Relaxed structures: LaCu3S3

In LaCu3S3, one S atom in 12 was replaced by N, Se or Bi. All runs used one cell of 28 atoms, in which the atoms and the lattice relaxed.

LaCu3S3 (R-3), relaxed in r2SCAN:
{"group": "R-3", "cell": {"a": 6.752, "c": 20.019}, "sites": [["Cu", "18f", 0.0001, 0.6602, 0.3756], ["La", "6c", 0, 0, 0.1665], ["S", "18f", 0.0004, 0.3307, 0.4106]]}

LaCu3S3 (R-3), relaxed in HISS:
{"group": "R-3", "cell": {"a": 6.838, "c": 19.925}, "sites": [["Cu", "18f", 0.0006, 0.6659, 0.6238], ["La", "6c", 0, 0, 0.1664], ["S", "18f", 0.0009, 0.6643, 0.4118]]}

N substituting for S in LaCu3S3 (R-3), 1 in 12, relaxed in r2SCAN:
28
Lattice="-6.6785 0.0329 0.0147 3.3676 -5.8443 0.0446 3.3199 -2.0762 13.3351" pbc="T T T"
Cu -1.072 -1.969 0.765
Cu -1.113 -5.905 0.918
Cu 2.154 -4.084 0.924
S 1.131 -2.072 1.526
S 1.115 -5.974 1.591
S -2.247 -3.973 1.558
La 3.335 -5.978 3.368
La -0.003 -4.006 3.359
S -1.091 -5.944 5.196
S 2.248 -3.995 5.165
S -1.137 -2.051 5.16
Cu 1.084 -2.066 5.841
Cu 1.156 -5.915 5.879
Cu -2.186 -4.019 5.904
Cu -1.091 -5.896 7.628
Cu 2.219 -3.961 7.618
Cu -1.135 -2.055 7.637
S 1.114 -2.022 8.22
S 1.145 -5.944 8.256
S -2.242 -3.959 8.286
La 0.025 -4.031 10.137
La -3.413 -1.892 10.279
N -0.877 -5.78 11.494
Cu 4.174 -6.702 11.848
S 2.421 -4.228 11.792
S -1.055 -2.039 11.881
Cu -1.905 -4.299 12.521
Cu 0.678 -5.616 12.676

N substituting for S in LaCu3S3 (R-3), 1 in 12, relaxed in PBEsol:
28
Lattice="-6.6124 0.0156 0.0015 3.3197 -5.7449 0.0496 3.3077 -2.0337 13.1298" pbc="T T T"
Cu 2.165 -4.009 0.842
Cu -1.056 -1.977 0.783
Cu -1.112 -5.803 0.929
S 1.104 -5.872 1.53
S 1.145 -2.034 1.503
S -2.236 -3.878 1.551
La 3.296 -5.86 3.311
La 0.003 -3.936 3.299
S -1.081 -5.86 5.107
S 2.229 -3.896 5.088
S -1.144 -2.009 5.074
Cu 1.136 -5.792 5.791
Cu -2.17 -3.959 5.808
Cu 1.051 -2.011 5.758
Cu -1.07 -5.808 7.499
Cu 2.186 -3.871 7.493
Cu -1.137 -2.037 7.494
S 1.135 -5.833 8.143
S 1.076 -1.965 8.114
S -2.231 -3.916 8.17
La 0.022 -3.96 10.011
La -3.38 -1.886 10.057
N -0.861 -5.697 11.39
S 2.394 -4.119 11.607
Cu 4.178 -6.665 11.75
S -1.076 -1.951 11.7
Cu -1.956 -4.189 12.271
Cu 0.861 -5.731 12.37

N substituting for S in LaCu3S3 (R-3), 1 in 12, relaxed in HSE06:
28
Lattice="-6.7427 0.0144 0.0024 3.3836 -5.8894 0.0394 3.3705 -2.0607 13.2953" pbc="T T T"
Cu -1.071 -1.947 0.741
Cu -1.116 -5.947 0.889
Cu 2.198 -4.092 0.92
S 1.131 -5.989 1.602
S -2.259 -4.009 1.584
S 1.143 -2.076 1.551
La 3.362 -6.012 3.333
La -0.003 -4.031 3.326
S -1.123 -5.972 5.144
S 2.255 -4.037 5.125
S -1.121 -2.059 5.115
Cu 1.144 -5.97 5.839
Cu 1.116 -2.07 5.812
Cu -2.221 -4.025 5.862
Cu -1.137 -5.955 7.606
Cu 2.247 -4.019 7.619
Cu -1.129 -2.061 7.631
S 1.117 -5.999 8.238
S 1.136 -2.057 8.213
S -2.257 -3.977 8.262
La 0.009 -4.091 10.142
La -3.469 -1.897 10.276
N -0.87 -5.832 11.461
S 2.444 -4.237 11.712
Cu 4.169 -6.675 11.755
S -1.066 -2.027 11.793
Cu -1.937 -4.276 12.473
Cu 0.791 -5.755 12.593

Se substituting for S in LaCu3S3 (R-3), 1 in 12, relaxed in r2SCAN:
28
Lattice="-6.7734 0.0015 0.0056 3.388 -5.8776 -0.0031 3.3761 -1.9591 13.3763" pbc="T T T"
Cu -1.144 -5.838 0.854
Cu 2.255 -3.955 0.928
Cu -1.085 -1.964 0.86
S 1.123 -5.893 1.57
S -2.252 -3.906 1.552
S 1.149 -1.959 1.564
La 3.395 -5.878 3.345
La 0.004 -3.917 3.352
S -1.113 -5.89 5.135
S 2.275 -3.908 5.134
S -1.137 -1.954 5.135
Cu 1.161 -5.841 5.839
Cu -2.227 -3.955 5.827
Cu 1.097 -1.96 5.824
Cu -1.073 -5.875 7.529
Cu 2.241 -3.885 7.524
Cu -1.147 -1.988 7.525
S 1.153 -5.879 8.233
S -2.255 -3.93 8.214
S 1.136 -1.941 8.211
La 0.014 -3.891 10.002
La -3.374 -1.983 10.011
Se -1.252 -5.874 11.803
S 2.237 -3.938 11.82
S -1.144 -1.938 11.82
Cu 1.097 -5.877 12.533
Cu -2.326 -3.764 12.577
Cu 1.059 -2.112 12.584

Se substituting for S in LaCu3S3 (R-3), 1 in 12, relaxed in PBEsol:
28
Lattice="-6.6853 0.0019 0.0045 3.3443 -5.8024 -0.001 3.3343 -1.9377 13.1989" pbc="T T T"
Cu -1.132 -5.756 0.846
Cu 2.219 -3.921 0.915
Cu -1.06 -1.943 0.852
S -2.231 -3.844 1.536
S 1.154 -1.938 1.545
S 1.102 -5.838 1.557
La 3.354 -5.806 3.303
La 0.006 -3.869 3.308
S -1.086 -5.832 5.063
S 2.256 -3.844 5.062
S -1.139 -1.933 5.063
Cu -2.191 -3.917 5.749
Cu 1.074 -1.936 5.745
Cu 1.155 -5.758 5.763
Cu -1.046 -5.801 7.431
Cu 2.209 -3.826 7.425
Cu -1.136 -1.973 7.426
S 1.158 -5.803 8.13
S -2.232 -3.897 8.109
S 1.113 -1.901 8.106
La 0.015 -3.84 9.87
La -3.328 -1.959 9.877
Se -1.259 -5.799 11.638
S 2.218 -3.904 11.66
S -1.121 -1.895 11.657
Cu 1.067 -5.801 12.369
Cu -2.287 -3.705 12.408
Cu 1.053 -2.094 12.418

Se substituting for S in LaCu3S3 (R-3), 1 in 12, relaxed in HISS:
28
Lattice="-6.8578 0.0021 0.0055 3.4307 -5.9509 -0.0023 3.4185 -1.9852 13.3174" pbc="T T T"
Cu -1.146 -5.943 0.867
Cu 2.299 -3.97 0.932
Cu -1.14 -1.985 0.87
S 1.151 -5.931 1.588
S -2.262 -3.986 1.572
S 1.12 -1.984 1.584
La 3.433 -5.951 3.329
La 0.001 -3.965 3.341
S -1.154 -5.929 5.088
S 2.283 -3.99 5.085
S -1.116 -1.975 5.088
Cu 1.149 -5.942 5.799
Cu -2.276 -3.968 5.791
Cu 1.145 -1.985 5.786
Cu -1.123 -5.948 7.512
Cu 2.289 -3.971 7.502
Cu -1.136 -1.985 7.506
S 1.13 -5.957 8.221
S -2.264 -3.945 8.205
S 1.175 -2.003 8.2
La 0.017 -3.944 9.956
La -3.413 -2.008 9.97
Se -1.222 -5.946 11.734
S 2.25 -3.958 11.745
S -1.169 -2.001 11.745
Cu 1.151 -5.956 12.459
Cu -2.364 -3.854 12.505
Cu 1.071 -2.097 12.507

Se substituting for S in LaCu3S3 (R-3), 1 in 12, relaxed in HSE06:
28
Lattice="-6.8531 0.0019 0.0061 3.4282 -5.9475 -0.003 3.415 -1.9832 13.3162" pbc="T T T"
Cu -1.152 -5.924 0.86
Cu 2.288 -3.984 0.924
Cu -1.122 -1.987 0.864
S 1.144 -5.939 1.59
S -2.268 -3.974 1.574
S 1.132 -1.983 1.586
La 3.431 -5.948 3.329
La 0.001 -3.963 3.34
S -1.145 -5.937 5.085
S 2.287 -3.977 5.082
S -1.128 -1.976 5.085
Cu 1.16 -5.925 5.805
Cu -2.267 -3.983 5.796
Cu 1.127 -1.983 5.792
Cu -1.106 -5.945 7.505
Cu 2.279 -3.951 7.495
Cu -1.146 -1.996 7.498
S 1.142 -5.952 8.223
S -2.269 -3.953 8.207
S 1.166 -1.989 8.202
La 0.017 -3.94 9.956
La -3.411 -2.006 9.969
Se -1.239 -5.942 11.727
S 2.254 -3.965 11.741
S -1.164 -1.986 11.742
Cu 1.128 -5.95 12.467
Cu -2.354 -3.836 12.51
Cu 1.075 -2.109 12.513

Bi substituting for S in LaCu3S3 (R-3), 1 in 12, relaxed in r2SCAN:
28
Lattice="-6.8174 -0.0028 0.0938 3.4063 -5.8701 -0.0632 3.2247 -1.9189 13.4905" pbc="T T T"
Cu 2.217 -3.967 0.743
Cu -1.21 -5.839 0.953
Cu -1.148 -1.964 0.978
S 1.091 -5.866 1.622
S -2.324 -3.905 1.577
S 1.114 -1.956 1.643
La 3.39 -5.826 3.342
La -0.039 -3.895 3.402
S -1.135 -5.861 5.198
S 2.264 -3.889 5.153
S -1.156 -1.919 5.196
Cu 1.096 -1.937 5.836
Cu 1.157 -5.815 5.906
Cu -2.251 -3.917 5.874
Cu -1.091 -5.845 7.594
Cu 2.225 -3.896 7.553
Cu -1.182 -1.924 7.593
S -2.276 -3.888 8.242
S 1.138 -1.931 8.204
S 1.12 -5.851 8.325
La 0.001 -3.777 10.065
La -3.406 -2.056 10.125
Bi 5.026 -5.847 11.573
S 2.022 -3.882 12.047
S -1.379 -1.94 12.093
Cu 0.763 -5.846 12.595
Cu -2.603 -3.689 12.905
Cu 0.785 -2.153 12.861

Bi substituting for S in LaCu3S3 (R-3), 1 in 12, relaxed in PBEsol:
28
Lattice="-6.7217 -0.0075 0.0985 3.3543 -5.7872 -0.0681 3.1661 -1.884 13.3087" pbc="T T T"
Cu 2.16 -3.908 0.726
Cu -1.196 -5.748 0.943
Cu -1.117 -1.932 0.976
S -2.311 -3.836 1.546
S 1.068 -5.793 1.6
S 1.127 -1.933 1.625
La 3.344 -5.742 3.292
La -0.044 -3.841 3.355
S -1.108 -5.798 5.123
S 2.239 -3.821 5.078
S -1.159 -1.892 5.122
Cu 1.144 -5.726 5.828
Cu -2.212 -3.874 5.791
Cu 1.071 -1.91 5.753
Cu -1.073 -5.761 7.493
Cu 2.177 -3.829 7.453
Cu -1.181 -1.9 7.495
S -2.26 -3.849 8.132
S 1.104 -1.879 8.095
S 1.108 -5.764 8.228
La -0.006 -3.705 9.937
La -3.368 -2.044 9.998
Bi 4.878 -5.759 11.353
S 1.989 -3.849 11.887
S -1.369 -1.887 11.932
Cu 0.703 -5.765 12.439
Cu -2.572 -3.62 12.749
Cu 0.77 -2.13 12.698

Bi substituting for S in LaCu3S3 (R-3), 1 in 12, relaxed in HSE06:
28
Lattice="-6.8843 -0.0009 0.0842 3.4414 -5.9463 -0.0574 3.2752 -1.9467 13.4456" pbc="T T T"
Cu 2.243 -4.012 0.786
Cu -1.209 -5.923 0.951
Cu -1.177 -1.999 0.975
S 1.108 -5.93 1.647
S -2.331 -3.977 1.604
S 1.095 -1.976 1.667
La 3.42 -5.907 3.335
La -0.038 -3.946 3.391
S 2.272 -3.964 5.109
S -1.146 -1.946 5.148
S -1.167 -5.914 5.154
Cu 1.123 -1.965 5.815
Cu 1.152 -5.908 5.867
Cu -2.286 -3.952 5.851
Cu 2.26 -3.954 7.524
Cu -1.118 -5.916 7.574
Cu -1.178 -1.941 7.562
S -2.285 -3.912 8.245
S 1.167 -1.978 8.211
S 1.117 -5.927 8.315
La 0.011 -3.848 10.011
La -3.432 -2.058 10.074
Bi 5.133 -5.92 11.562
S 2.075 -3.926 11.963
S -1.356 -1.977 12.005
Cu 0.854 -5.923 12.543
Cu -2.6 -3.729 12.841
Cu 0.831 -2.184 12.797
